Relaxed crystal structures

BaAu3Sn4 (P4/mmm), relaxed in r2SCAN+rVV10:
{"group": "P4/mmm", "cell": {"a": 4.818, "c": 8.768}, "sites": [["Ba", "1a", 0, 0, 0], ["Au", "1b", 0, 0, 0.5], ["Au", "2h", 0.5, 0.5, 0.1558], ["Sn", "4i", 0, 0.5, 0.3203]]}

NiGaSn (F-43m), relaxed in r2SCAN+rVV10:
{"group": "F-43m", "cell": {"a": 5.89}, "sites": [["Ni", "4a", 0, 0, 0], ["Ga", "4c", 0.25, 0.25, 0.25], ["Sn", "4d", 0.75, 0.75, 0.75]]}

NiGaSn (F-43m), relaxed in PBEsol:
{"group": "F-43m", "cell": {"a": 5.893}, "sites": [["Ni", "4a", 0, 0, 0], ["Ga", "4c", 0.25, 0.25, 0.25], ["Sn", "4d", 0.75, 0.75, 0.75]]}

LaPdSn (P-62m), relaxed in r2SCAN+rVV10:
{"group": "P-62m", "cell": {"a": 7.668, "c": 4.198}, "sites": [["La", "3f", 0.4153, 0, 0], ["Pd", "1a", 0, 0, 0], ["Pd", "2d", "1/3", "2/3", 0.5], ["Sn", "3g", 0.7535, 0, 0.5]]}

LaPdSn (Pnma), relaxed in r2SCAN+rVV10:
{"group": "Pnma", "cell": {"a": 7.652, "b": 4.767, "c": 7.992}, "sites": [["La", "4c", 0.0157, 0.25, 0.7017], ["Pd", "4c", 0.3008, 0.25, 0.4158], ["Sn", "4c", 0.1852, 0.25, 0.0872]]}

Nd3Cu4Sn4 (Immm), relaxed in r2SCAN+rVV10:
{"group": "Immm", "cell": {"a": 4.548, "b": 6.973, "c": 14.947}, "sites": [["Nd", "2a", 0, 0, 0], ["Nd", "4j", 0.5, 0, 0.3663], ["Cu", "8l", 0, 0.3175, 0.3321], ["Sn", "4h", 0, 0.2002, 0.5], ["Sn", "4i", 0, 0, 0.2161]]}

BaPd2Sn (Pnma), relaxed in r2SCAN+rVV10:
{"group": "Pnma", "cell": {"a": 7.916, "b": 7.04, "c": 6.872}, "sites": [["Ba", "4c", 0.0047, 0.25, 0.1586], ["Pd", "8d", 0.1578, 0.0576, 0.5813], ["Sn", "4c", 0.3551, 0.25, 0.8426]]}
